Relaxed crystal structures

BaWC2 (I4/mmm), relaxed in r2SCAN+rVV10:
{"group": "I4/mmm", "cell": {"a": 4.019, "c": 19.6}, "sites": [["Ba", "4e", 0, 0, 0.0988], ["W", "4d", 0, 0.5, 0.25], ["C", "4e", 0, 0, 0.2759], ["C", "4e", 0, 0, 0.4679]]}

BaWC2 (P4/nmm), relaxed in r2SCAN+rVV10:
{"group": "P4/nmm", "origin": 2, "cell": {"a": 4.106, "c": 8.339}, "sites": [["Ba", "2c", 0.25, 0.25, 0.8294], ["W", "2c", 0.25, 0.25, 0.4263], ["C", "2c", 0.25, 0.25, 0.2056], ["C", "2b", 0.75, 0.25, 0.5]]}

BaWC2 (Pbca), relaxed in r2SCAN+rVV10:
{"group": "Pbca", "cell": {"a": 5.952, "b": 12.025, "c": 16.823}, "sites": [["Ba", "8c", 0.7473, 0.0034, 0.0633], ["Ba", "8c", 0.8293, 0.2568, 0.1863], ["W", "8c", 0.2442, 0.0039, 0.1885], ["W", "8c", 0.2994, 0.2624, 0.0615], ["C", "8c", 0.6107, 0.284, 0.0291], ["C", "8c", 0.1763, 0.401, 0.103], ["C", "8c", 0.932, 0.9781, 0.2187], ["C", "8c", 0.2862, 0.1549, 0.1486]]}

BaWC2 (Cmce), relaxed in r2SCAN+rVV10:
{"group": "Cmce", "cell": {"a": 6.179, "b": 12.453, "c": 8.223}, "sites": [["Ba", "8f", 0, 0.3346, 0.0606], ["W", "8f", 0, 0.0603, 0.1433], ["C", "8f", 0, 0.0961, 0.9141], ["C", "8e", 0.25, 0.1244, 0.25]]}

BaWC2 (Cm), relaxed in r2SCAN+rVV10:
{"group": "Cm", "cell": {"a": 5.845, "b": 5.685, "c": 92.31, "beta": 88.95}, "sites": [["W", "2a", -0.0024, 0, 0], ["W", "2a", 0.5, 0, 0], ["W", "2a", 0.2407, 0, 0.0279], ["W", "2a", 0.7408, 0, 0.0279], ["W", "2a", -0.0171, 0, 0.0551], ["W", "2a", 0.4828, 0, 0.0551], ["W", "2a", 0.225, 0, 0.0823], ["W", "2a", 0.725, 0, 0.0823], ["W", "2a", -0.0329, 0, 0.1095], ["W", "2a", 0.4671, 0, 0.1095], ["W", "2a", 0.2092, 0, 0.1367], ["W", "2a", 0.7092, 0, 0.1367], ["W", "2a", -0.0486, 0, 0.1639], ["W", "2a", 0.4513, 0, 0.1639], ["W", "2a", 0.1934, 0, 0.1911], ["W", "2a", 0.6934, 0, 0.1911], ["W", "2a", -0.0644, 0, 0.2183], ["W", "2a", 0.4362, 0, 0.2184], ["W", "2a", 0.1743, 0, 0.2451], ["W", "2a", 0.6757, 0, 0.2461], ["C", "4b", 0.0032, 0.25, 0.9842], ["C", "4b", 0.246, 0.2495, 0.0098], ["C", "4b", -0.0119, 0.25, 0.037], ["C", "4b", 0.2303, 0.2501, 0.0641], ["C", "4b", -0.0276, 0.25, 0.0913], ["C", "4b", 0.2145, 0.25, 0.1186], ["C", "4b", -0.0434, 0.25, 0.1458], ["C", "4b", 0.1987, 0.2499, 0.173], ["C", "4b", -0.0591, 0.2499, 0.2001], ["C", "4b", 0.1829, 0.2503, 0.2274], ["C", "4b", -0.0738, 0.2501, 0.2537], ["Ba", "2a", 0.2269, 0, 0.2786], ["Ba", "2a", 0.725, 0, 0.3232], ["C", "2a", 0.2664, 0, 0.3351], ["C", "2a", 0.3575, 0, 0.3483], ["C", "2a", 0.4148, 0, 0.3621], ["Ba", "2a", 0.9088, 0, 0.3583], ["Ba", "2a", 0.419, 0, 0.3913], ["C", "2a", 0.9333, 0, 0.4018], ["C", "2a", 1.0334, 0, 0.4147], ["C", "2a", 0.0989, 0, 0.4285], ["Ba", "2a", 0.5902, 0, 0.4257], ["Ba", "2a", 0.1024, 0, 0.4576], ["C", "2a", 0.6175, 0, 0.4679], ["C", "2a", 0.7172, 0, 0.4808], ["C", "2a", 0.7829, 0, 0.4946], ["Ba", "2a", 0.2746, 0, 0.4919], ["Ba", "2a", 0.7866, 0, 0.5238], ["C", "2a", 0.3016, 0, 0.5341], ["C", "2a", 0.4012, 0, 0.547], ["C", "2a", 0.467, 0, 0.5608], ["Ba", "2a", 0.9588, 0, 0.5581], ["Ba", "2a", 0.4707, 0, 0.5899], ["C", "2a", 0.9861, 0, 0.6003], ["C", "2a", 1.0856, 0, 0.6132], ["C", "2a", 0.1511, 0, 0.6269], ["Ba", "2a", 0.6428, 0, 0.6242], ["Ba", "2a", 0.1534, 0, 0.6561], ["C", "2a", 0.6735, 0, 0.6667], ["C", "2a", 0.7678, 0, 0.6798], ["C", "2a", 0.8269, 0, 0.6937], ["Ba", "2a", 0.3205, 0, 0.6903], ["Ba", "2a", 0.8433, 0, 0.723], ["Ba", "2a", 0.3169, 0, 0.763], ["Ba", "2a", 0.8087, 0, 0.8024], ["Ba", "2a", 0.2957, 0, 0.8421], ["Ba", "2a", 0.7839, 0, 0.8816], ["Ba", "2a", 0.2722, 0, 0.9205], ["Ba", "2a", 0.7588, 0, 0.965]]}

BaWC2 (P1), relaxed in r2SCAN+rVV10:
{"group": "P1", "cell": {"a": 4.048, "b": 8.206, "c": 36.368, "alpha": 94.92, "beta": 91.75, "gamma": 88.88}, "sites": [["Ba", "1a", 0.0552, 0.9404, 0.8317], ["Ba", "1a", 0.3293, 0.2384, 0.2932], ["Ba", "1a", 0.3293, 0.7398, 0.2932], ["Ba", "1a", 0.3511, 0.522, 0.3813], ["Ba", "1a", 0.3516, 0.0227, 0.3832], ["Ba", "1a", 0.4135, 0.8789, 0.6519], ["Ba", "1a", 0.4315, 0.3694, 0.652], ["Ba", "1a", 0.4454, 0.6575, 0.7405], ["Ba", "1a", 0.4459, 0.1582, 0.7422], ["Ba", "1a", 0.4918, 0.2261, 0.9217], ["Ba", "1a", 0.4919, 0.7262, 0.9218], ["Ba", "1a", 0.8727, 0.3122, 0.473], ["Ba", "1a", 0.8776, 0.8013, 0.473], ["Ba", "1a", 0.8827, 0.4435, 0.8317], ["Ba", "1a", 0.8982, 0.0895, 0.5595], ["Ba", "1a", 0.8992, 0.591, 0.5635], ["W", "1a", 0, 0, 0], ["W", "1a", 0.0004, 0.5001, 0], ["W", "1a", 0.0359, 0.0527, 0.1405], ["W", "1a", 0.036, 0.5527, 0.1405], ["W", "1a", 0.2687, 0.1518, 0.0711], ["W", "1a", 0.2687, 0.6518, 0.0711], ["W", "1a", 0.3031, 0.2031, 0.2085], ["W", "1a", 0.3031, 0.703, 0.2085], ["W", "1a", 0.5009, 0.2517, 0.0051], ["W", "1a", 0.5009, 0.7517, 0.0052], ["W", "1a", 0.5363, 0.303, 0.1407], ["W", "1a", 0.5363, 0.803, 0.1407], ["W", "1a", 0.7673, 0.4014, 0.0712], ["W", "1a", 0.7673, 0.9014, 0.0712], ["W", "1a", 0.8038, 0.4542, 0.2118], ["W", "1a", 0.8038, 0.9542, 0.2118], ["C", "1a", 0.0057, 0.2588, 0.024], ["C", "1a", 0.0056, 0.7589, 0.024], ["C", "1a", 0.0419, 0.3116, 0.1636], ["C", "1a", 0.0419, 0.8116, 0.1636], ["C", "1a", 0.2739, 0.4105, 0.0942], ["C", "1a", 0.274, 0.9105, 0.0942], ["C", "1a", 0.3092, 0.462, 0.2311], ["C", "1a", 0.3092, 0.9621, 0.2312], ["C", "1a", 0.3907, 0.3342, 0.5372], ["C", "1a", 0.3939, 0.828, 0.5372], ["C", "1a", 0.4006, 0.8462, 0.5725], ["C", "1a", 0.4026, 0.3426, 0.5725], ["C", "1a", 0.5058, 0.0088, 0.024], ["C", "1a", 0.5061, 0.5087, 0.024], ["C", "1a", 0.5418, 0.0613, 0.1636], ["C", "1a", 0.5418, 0.5614, 0.1636], ["C", "1a", 0.7743, 0.1603, 0.0943], ["C", "1a", 0.7742, 0.6603, 0.0943], ["C", "1a", 0.8092, 0.2117, 0.2303], ["C", "1a", 0.8091, 0.7117, 0.2303], ["C", "1a", 0.8455, 0.2616, 0.359], ["C", "1a", 0.8449, 0.7653, 0.359], ["C", "1a", 0.8543, 0.2777, 0.3944], ["C", "1a", 0.8549, 0.7763, 0.3944], ["C", "1a", 0.9275, 0.8998, 0.7158], ["C", "1a", 0.9376, 0.4113, 0.7511], ["C", "1a", 0.9505, 0.3967, 0.7158], ["C", "1a", 0.9588, 0.9118, 0.7511], ["C", "1a", 0.9871, 0.4705, 0.9078], ["C", "1a", 0.9889, 0.9712, 0.9078], ["C", "1a", 0.9921, 0.9833, 0.9437], ["C", "1a", 0.9982, 0.4835, 0.9437]]}

BaWC2 (P1), relaxed in r2SCAN+rVV10:
{"group": "P1", "cell": {"a": 4.058, "b": 4.059, "c": 36.551, "alpha": 88, "beta": 90.08, "gamma": 88.86}, "sites": [["W", "1a", 0.001, 0.001, 0.994], ["W", "1a", 0.5022, 0.4982, 0.0017], ["W", "1a", 0.2529, 0.2276, 0.0669], ["W", "1a", 0.7526, 0.7273, 0.0669], ["W", "1a", 1.0038, 0.9556, 0.1358], ["W", "1a", 0.504, 0.456, 0.1359], ["W", "1a", 0.2549, 0.1839, 0.2033], ["W", "1a", 0.7543, 0.6826, 0.2064], ["C", "1a", 1.0018, 0.493, 0.0197], ["C", "1a", 0.5006, 0.993, 0.0197], ["C", "1a", 0.7545, 0.2191, 0.0898], ["C", "1a", 0.2518, 0.7218, 0.0898], ["C", "1a", 1.0043, 0.4487, 0.1587], ["C", "1a", 0.5038, 0.9484, 0.1587], ["C", "1a", 0.755, 0.1779, 0.2248], ["C", "1a", 0.2548, 0.6777, 0.2258], ["Ba", "1a", 0.2563, 0.1641, 0.2883], ["C", "1a", 0.7605, 0.1426, 0.3482], ["C", "1a", 0.76, 0.1463, 0.3845], ["C", "1a", 0.7624, 0.1648, 0.4208], ["Ba", "1a", 0.252, 0.6397, 0.3767], ["Ba", "1a", 0.5617, 0.6531, 0.467], ["C", "1a", 0.0132, 0.6329, 0.5302], ["C", "1a", 0.0133, 0.6222, 0.5654], ["Ba", "1a", 0.5115, 0.1252, 0.5548], ["Ba", "1a", 0.0147, 0.5979, 0.6439], ["C", "1a", 0.0157, 0.0783, 0.7077], ["C", "1a", 0.0163, 0.0673, 0.7427], ["Ba", "1a", 0.5162, 0.5708, 0.7316], ["Ba", "1a", 0.0178, 0.0425, 0.8201], ["Ba", "1a", 0.5173, 0.5147, 0.9188], ["C", "1a", 0.0129, 0.0087, 0.9425]]}

BaWC2 (P1), relaxed in r2SCAN+rVV10:
{"group": "P1", "cell": {"a": 4.069, "b": 4.065, "c": 37.038, "alpha": 89.25, "beta": 88.71, "gamma": 88.65}, "sites": [["W", "1a", 0, 0, 0], ["W", "1a", 0.4961, 0.4974, -0.0008], ["W", "1a", 0.2319, 0.2386, 0.0678], ["W", "1a", 0.7301, 0.7405, 0.0677], ["W", "1a", 0.9672, 0.982, 0.1357], ["W", "1a", 0.4676, 0.4822, 0.1356], ["W", "1a", 0.2042, 0.2247, 0.2021], ["W", "1a", 0.7036, 0.7245, 0.2052], ["C", "1a", 0.9901, 0.4955, 0.0236], ["C", "1a", 0.4933, 0.9986, 0.0219], ["C", "1a", 0.727, 0.2372, 0.0902], ["C", "1a", 0.2269, 0.7361, 0.0902], ["C", "1a", 0.9628, 0.4799, 0.1582], ["C", "1a", 0.4633, 0.979, 0.1582], ["C", "1a", 0.6997, 0.2219, 0.2236], ["C", "1a", 0.1998, 0.7217, 0.2243], ["Ba", "1a", 0.186, 0.2115, 0.285], ["C", "1a", 0.6734, 0.2047, 0.3492], ["C", "1a", 0.6663, 0.2007, 0.3838], ["Ba", "1a", 0.1686, 0.702, 0.3728], ["Ba", "1a", 0.6508, 0.1919, 0.4605], ["Ba", "1a", 0.1301, 0.6801, 0.562], ["C", "1a", 0.1144, 0.6715, 0.6396], ["C", "1a", 0.1073, 0.6676, 0.6742], ["Ba", "1a", 0.6123, 0.1704, 0.6499], ["Ba", "1a", 0.0946, 0.1599, 0.7367], ["C", "1a", 0.0796, 0.1532, 0.8142], ["C", "1a", 0.074, 0.1499, 0.8488], ["Ba", "1a", 0.5765, 0.6526, 0.8259], ["Ba", "1a", 0.5806, 0.1154, 0.9164], ["C", "1a", 0.1599, 0.7126, 0.9511], ["C", "1a", 0.8816, 0.568, 0.9622]]}

BaWC2 (P1), relaxed in r2SCAN+rVV10:
{"group": "P1", "cell": {"a": 4.07, "b": 4.065, "c": 92.268, "alpha": 89.9, "beta": 90.83, "gamma": 88.44}, "sites": [["W", "1a", 0, 0, 0], ["W", "1a", 0.4947, 0.4974, 0.9997], ["W", "1a", 0.2541, 0.2449, 0.0272], ["W", "1a", 0.752, 0.7466, 0.0272], ["W", "1a", 0.0123, -0.0053, 0.0545], ["W", "1a", 0.5124, 0.4946, 0.0544], ["W", "1a", 0.2714, 0.2431, 0.0817], ["W", "1a", 0.7714, 0.7433, 0.0817], ["W", "1a", 0.0304, -0.0081, 0.109], ["W", "1a", 0.5304, 0.4918, 0.109], ["W", "1a", 0.2894, 0.2405, 0.1362], ["W", "1a", 0.7894, 0.7405, 0.1362], ["W", "1a", 0.0483, -0.0109, 0.1635], ["W", "1a", 0.5484, 0.4891, 0.1635], ["W", "1a", 0.3075, 0.2379, 0.1907], ["W", "1a", 0.8074, 0.7378, 0.1907], ["W", "1a", 0.0661, -0.0138, 0.218], ["W", "1a", 0.5659, 0.4859, 0.218], ["W", "1a", 0.3273, 0.2368, 0.2456], ["W", "1a", 0.829, 0.7387, 0.2451], ["C", "1a", -0.0029, 0.497, 0.0095], ["C", "1a", 0.4998, 0.0004, 0.0088], ["C", "1a", 0.7566, 0.2456, 0.0363], ["C", "1a", 0.2565, 0.7444, 0.0362], ["C", "1a", 0.0153, 0.4942, 0.0635], ["C", "1a", 0.5155, -0.006, 0.0635], ["C", "1a", 0.7744, 0.2428, 0.0908], ["C", "1a", 0.2745, 0.7427, 0.0908], ["C", "1a", 0.0334, 0.4914, 0.1181], ["C", "1a", 0.5334, -0.0086, 0.1181], ["C", "1a", 0.7924, 0.2401, 0.1453], ["C", "1a", 0.2924, 0.74, 0.1453], ["C", "1a", 0.0513, 0.4887, 0.1725], ["C", "1a", 0.5514, -0.0114, 0.1725], ["C", "1a", 0.8103, 0.2373, 0.1998], ["C", "1a", 0.3103, 0.7372, 0.1998], ["C", "1a", 0.0697, 0.4859, 0.227], ["C", "1a", 0.5693, -0.0136, 0.227], ["C", "1a", 0.8266, 0.2354, 0.253], ["C", "1a", 0.3287, 0.7334, 0.253], ["Ba", "1a", 0.7279, 0.6249, 0.2808], ["C", "1a", 0.268, 0.1597, 0.295], ["C", "1a", 0.342, 0.2271, 0.3086], ["C", "1a", 0.3862, 0.265, 0.323], ["Ba", "1a", 0.8855, 0.7667, 0.3174], ["Ba", "1a", 0.412, 0.2828, 0.3517], ["C", "1a", 0.933, 0.8009, 0.3631], ["C", "1a", 0.0435, -0.1202, 0.3763], ["C", "1a", 0.1123, -0.0703, 0.3903], ["Ba", "1a", 0.6079, 0.4253, 0.3865], ["Ba", "1a", 0.1421, -0.0606, 0.4193], ["C", "1a", 0.6657, 0.456, 0.4302], ["C", "1a", 0.7384, 0.577, 0.4433], ["C", "1a", 0.7896, 0.6508, 0.4572], ["Ba", "1a", 0.2815, 0.147, 0.4538], ["Ba", "1a", 0.805, 0.6706, 0.4862], ["C", "1a", 0.3252, 0.1907, 0.497], ["C", "1a", 0.4619, 0.2427, 0.51], ["C", "1a", 0.5469, 0.2801, 0.5239], ["Ba", "1a", 0.0431, -0.2262, 0.5206], ["Ba", "1a", 0.5793, 0.2826, 0.5529], ["C", "1a", 0.1044, -0.201, 0.5638], ["C", "1a", 0.1673, -0.0727, 0.5768], ["C", "1a", 0.2135, 0.0051, 0.5907], ["Ba", "1a", 0.7053, 0.5018, 0.5873], ["Ba", "1a", 0.2266, 0.0256, 0.6198], ["C", "1a", 0.7497, 0.549, 0.6308], ["C", "1a", 0.8806, 0.6009, 0.6439], ["C", "1a", 0.9601, 0.6364, 0.6579], ["Ba", "1a", 0.4556, 0.1316, 0.6541], ["Ba", "1a", 1.0076, 0.652, 0.6869], ["Ba", "1a", 0.4916, 0.1392, 0.7272], ["Ba", "1a", 1.0096, 0.6399, 0.7664], ["Ba", "1a", 0.5203, 0.1374, 0.806], ["Ba", "1a", 0.0337, 0.6357, 0.8458], ["Ba", "1a", 0.5458, 0.1333, 0.8854], ["Ba", "1a", 0.0602, 0.6326, 0.9242], ["Ba", "1a", 0.5544, 0.0971, 0.9668], ["C", "1a", 0.1386, 0.7051, 0.9803], ["C", "1a", 0.8647, 0.5625, 0.9849]]}

BaWC2 (P1), relaxed in r2SCAN+rVV10:
{"group": "P1", "cell": {"a": 4.057, "b": 4.06, "c": 38.123, "alpha": 92.62, "beta": 92.13, "gamma": 88.11}, "sites": [["W", "1a", 0, 0, 0], ["W", "1a", 0.4959, 0.4971, 0.9992], ["W", "1a", 0.2674, 0.2741, 0.066], ["W", "1a", 0.7657, 0.7758, 0.066], ["W", "1a", 1.0389, 1.0527, 0.132], ["W", "1a", 0.5389, 0.5526, 0.1319], ["W", "1a", 0.3112, 0.3304, 0.1978], ["W", "1a", 0.8103, 0.8295, 0.1978], ["C", "1a", 1.0024, 0.5075, 0.023], ["C", "1a", 0.5044, 1.0097, 0.0214], ["C", "1a", 0.7749, 0.2839, 0.088], ["C", "1a", 0.2738, 0.7838, 0.0879], ["C", "1a", 1.0462, 0.5619, 0.154], ["C", "1a", 0.5464, 1.0616, 0.154], ["C", "1a", 0.8441, 0.313, 0.2194], ["C", "1a", 0.2922, 0.8652, 0.2194], ["C", "1a", 1.0762, 0.0993, 0.2449], ["Ba", "1a", 0.5884, 0.6146, 0.2812], ["C", "1a", 0.6448, 0.6772, 0.3542], ["C", "1a", 0.7086, 0.7447, 0.3882], ["C", "1a", 0.8068, 0.8474, 0.4207], ["Ba", "1a", 0.1525, 0.1858, 0.3656], ["Ba", "1a", 0.364, 0.4064, 0.4502], ["Ba", "1a", -0.106, -0.0552, 0.5513], ["Ba", "1a", 0.4251, 0.4838, 0.6461], ["Ba", "1a", -0.0423, 0.0253, 0.7437], ["C", "1a", -0.0159, 0.0583, 0.8196], ["C", "1a", -0.0034, 0.0734, 0.8531], ["Ba", "1a", 0.4868, 0.5631, 0.8298], ["Ba", "1a", 0.5331, 0.0746, 0.9185], ["C", "1a", 0.1323, 0.6903, 0.9525], ["C", "1a", 0.8582, 0.5518, 0.9628]]}

Ba8W8C15 (P1), relaxed in r2SCAN+rVV10:
{"group": "P1", "cell": {"a": 4.053, "b": 4.057, "c": 38.118, "alpha": 93.94, "beta": 93.47, "gamma": 88.44}, "sites": [["W", "1a", 0, 0, 0], ["W", "1a", 0.4956, 0.4962, 0.9992], ["W", "1a", 0.2822, 0.2878, 0.0662], ["W", "1a", 0.7804, 0.7896, 0.0661], ["W", "1a", 0.0681, 0.0807, 0.1325], ["W", "1a", 0.5683, 0.5808, 0.1325], ["W", "1a", 0.354, 0.3713, 0.1974], ["W", "1a", 0.8561, 0.8737, 0.2006], ["C", "1a", 0.0076, 0.5125, 0.0231], ["C", "1a", 0.5096, 0.0142, 0.0214], ["C", "1a", 0.794, 0.3028, 0.0882], ["C", "1a", 0.2939, 0.8016, 0.0881], ["C", "1a", 0.0802, 0.5948, 0.1545], ["C", "1a", 0.5808, 0.0943, 0.1545], ["C", "1a", 0.8656, 0.3853, 0.2186], ["C", "1a", 0.3663, 0.8846, 0.2187], ["Ba", "1a", 0.4075, 0.4313, 0.2792], ["C", "1a", 0.517, 0.5438, 0.3515], ["C", "1a", 0.5835, 0.6144, 0.3857], ["C", "1a", 0.6841, 0.7204, 0.4186], ["Ba", "1a", 0.0257, 0.0538, 0.3641], ["Ba", "1a", 0.2477, 0.2848, 0.4488], ["Ba", "1a", 0.801, 0.8455, 0.5501], ["Ba", "1a", 0.3534, 0.405, 0.6452], ["Ba", "1a", 0.9075, -0.0327, 0.743], ["C", "1a", 0.9506, 0.0164, 0.819], ["C", "1a", 0.9705, 0.0385, 0.8527], ["Ba", "1a", 0.4558, 0.5235, 0.8293], ["Ba", "1a", 0.5191, 0.0546, 0.9183], ["C", "1a", 0.1251, 0.6769, 0.9522], ["C", "1a", 0.8568, 0.5379, 0.9633]]}

BaWC2 (Pnma), relaxed in r2SCAN+rVV10:
{"group": "Pnma", "cell": {"a": 6.125, "b": 4.144, "c": 10.106}, "sites": [["Ba", "4c", 0.0612, 0.25, 0.1294], ["W", "4c", 0.4655, 0.25, 0.8863], ["C", "4c", 0.1837, 0.25, 0.7484], ["C", "4c", 0.601, 0.25, 0.0768]]}

BaC (Amm2), relaxed in r2SCAN+rVV10:
{"group": "Amm2", "cell": {"a": 4.545, "b": 3.963, "c": 12.862}, "sites": [["Ba", "2a", 0, 0, 0], ["Ba", "2b", 0.5, 0, 0.2429], ["C", "2a", 0, 0, 0.676], ["C", "2a", 0, 0, 0.7751]]}

BaWC2 (P21/c), relaxed in r2SCAN+rVV10:
{"group": "P2_1/c", "cell": {"a": 6.987, "b": 7.111, "c": 11.978, "beta": 112.61}, "sites": [["Ba", "4e", 0.1207, 0.1952, 0.0974], ["Ba", "4e", 0.25, 0.0103, 0.3904], ["W", "4e", 0.3637, 0.5029, 0.3774], ["W", "4e", 0.364, 0.7493, 0.6803], ["C", "4e", 0.0855, 0.695, 0.6703], ["C", "4e", 0.0942, 0.1143, 0.8369], ["C", "4e", 0.3918, 0.6715, 0.5219], ["C", "4e", 0.468, 0.0172, 0.7312]]}
